Relaxed structures: R-3 ZnTiO3(0001) on P-3m1 ZrS2(0001)

4 cells of ZnTiO3(0001) on 7 of ZrS2(0001), with [11-20] along [5-4-10]; the film is strained by −4.0% and −4.0% in the plane and +3.8% along its normal. The learned potential PET-MAD placed the film on the substrate, for up to three pairs of terminations. DFT then relaxed up to 6 Å on each side of the interface, with the rest of the substrate held and the rest of the film rigid, and the same atoms of each slab alone.

The strained slab of R-3 ZnTiO3(0001) alone (96 O, 32 Ti and 32 Zn atoms), relaxed in r2SCAN+rVV10:
160
Lattice="-1.8389 9.5554 0 -7.3558 -6.3703 0 0 0 30.72" pbc="T T F"
Zn -6.392 -3.706 6.693
Zn -2.714 -0.521 6.693
Zn -7.311 1.072 6.693
Zn -3.633 4.257 6.693
O -6.79 -1.948 7.052
O -4.037 -1.744 7.052
O -5.59 0.538 7.052
O -3.112 1.237 7.052
O -0.359 1.441 7.052
O -7.71 2.83 7.052
O -4.956 3.033 7.052
O -1.912 3.723 7.052
O -6.509 5.316 7.051
O -4.032 6.015 7.052
O -1.279 6.218 7.052
O -2.832 8.501 7.051
Ti -5.473 -1.051 7.945
Ti -1.795 2.134 7.945
Ti -6.392 3.727 7.945
Ti -2.714 6.912 7.945
Ti -8.231 -1.582 8.414
Ti -4.553 1.603 8.413
Ti -9.15 3.196 8.413
Ti -5.472 6.381 8.413
O -5.125 -2.527 9.317
O -6.924 -0.614 9.317
O -4.368 -0.013 9.318
O -1.447 0.658 9.317
O -6.045 2.251 9.317
O -3.246 2.571 9.317
O -0.69 3.172 9.318
O -7.843 4.164 9.317
O -5.287 4.765 9.317
O -2.367 5.436 9.318
O -4.165 7.349 9.317
O -1.609 7.95 9.317
Zn -6.392 -3.705 10.287
Zn -2.714 -0.52 10.287
Zn -7.311 1.072 10.287
Zn -3.633 4.257 10.287
Zn -5.472 -1.051 10.884
Zn -1.794 2.134 10.884
Zn -6.392 3.727 10.884
Zn -2.714 6.912 10.884
O -7.476 -4.736 11.835
O -4.957 -4.129 11.835
O -6.741 -2.251 11.835
O -3.798 -1.551 11.835
O -1.279 -0.944 11.835
O -8.396 0.042 11.835
O -5.876 0.649 11.835
O -3.064 0.935 11.835
O -7.661 2.527 11.835
O -4.718 3.227 11.835
O -2.198 3.834 11.835
O -3.983 5.712 11.835
Ti -8.23 -1.582 12.697
Ti -4.552 1.603 12.697
Ti -9.15 3.196 12.697
Ti -5.472 6.381 12.697
Ti -6.391 -3.705 13.242
Ti -2.713 -0.52 13.242
Ti -7.311 1.073 13.242
Ti -3.633 4.258 13.242
O -6.225 -5.329 14.104
O -7.88 -3.037 14.104
O -5.067 -2.751 14.104
O -2.547 -2.144 14.104
O -7.145 -0.551 14.104
O -4.202 0.148 14.104
O -1.389 0.434 14.104
O -8.799 1.741 14.104
O -5.986 2.027 14.104
O -3.467 2.634 14.104
O -5.121 4.926 14.104
O -2.308 5.212 14.104
Zn -5.471 -1.052 15.05
Zn -1.793 2.134 15.05
Zn -6.391 3.726 15.05
Zn -2.713 6.911 15.05
Zn -8.23 -1.582 15.671
Zn -4.553 1.603 15.671
Zn -9.15 3.196 15.671
Zn -5.472 6.381 15.671
O -6.557 -2.081 16.615
O -4.037 -1.474 16.615
O -5.822 0.404 16.616
O -2.879 1.104 16.615
O -0.359 1.711 16.615
O -7.476 2.696 16.615
O -4.957 3.303 16.615
O -2.144 3.589 16.616
O -6.741 5.181 16.616
O -3.798 5.881 16.615
O -1.279 6.489 16.615
O -3.064 8.367 16.616
Ti -6.391 -3.705 17.477
Ti -2.713 -0.52 17.477
Ti -7.311 1.073 17.477
Ti -3.633 4.258 17.477
Ti -5.472 -1.051 18.023
Ti -1.794 2.135 18.023
Ti -6.391 3.727 18.023
Ti -2.713 6.912 18.023
O -6.041 -5.16 18.884
O -7.825 -3.282 18.884
O -5.306 -2.675 18.884
O -2.363 -1.975 18.884
O -6.96 -0.383 18.884
O -4.147 -0.097 18.884
O -1.628 0.51 18.884
O -8.745 1.496 18.884
O -6.225 2.103 18.884
O -3.282 2.802 18.884
O -5.067 4.681 18.884
O -2.547 5.288 18.884
Zn -8.229 -1.583 19.839
Zn -4.551 1.603 19.839
Zn -9.149 3.195 19.839
Zn -5.471 6.38 19.839
Zn -6.391 -3.705 20.434
Zn -2.713 -0.52 20.434
Zn -7.31 1.072 20.434
Zn -3.633 4.257 20.434
O -6.776 -2.018 21.397
O -3.981 -1.698 21.397
O -5.655 0.563 21.396
O -3.099 1.168 21.397
O -0.303 1.487 21.397
O -7.696 2.76 21.397
O -4.9 3.08 21.397
O -1.977 3.748 21.396
O -6.575 5.341 21.396
O -4.018 5.945 21.397
O -1.222 6.265 21.397
O -2.897 8.526 21.396
Ti -5.471 -1.05 22.305
Ti -1.793 2.135 22.305
Ti -6.39 3.727 22.305
Ti -2.712 6.912 22.305
Ti -8.228 -1.581 22.768
Ti -4.551 1.604 22.768
Ti -9.148 3.196 22.768
Ti -5.47 6.382 22.768
O -5.064 -2.48 23.667
O -6.91 -0.687 23.667
O -4.434 0.015 23.667
O -1.386 0.705 23.667
O -5.984 2.297 23.667
O -3.232 2.498 23.667
O -0.756 3.2 23.667
O -7.829 4.091 23.667
O -5.353 4.793 23.667
O -2.306 5.483 23.667
O -4.152 7.276 23.667
O -1.675 7.978 23.667
Zn -6.39 -3.705 24.021
Zn -2.712 -0.52 24.021
Zn -7.309 1.073 24.021
Zn -3.631 4.258 24.021
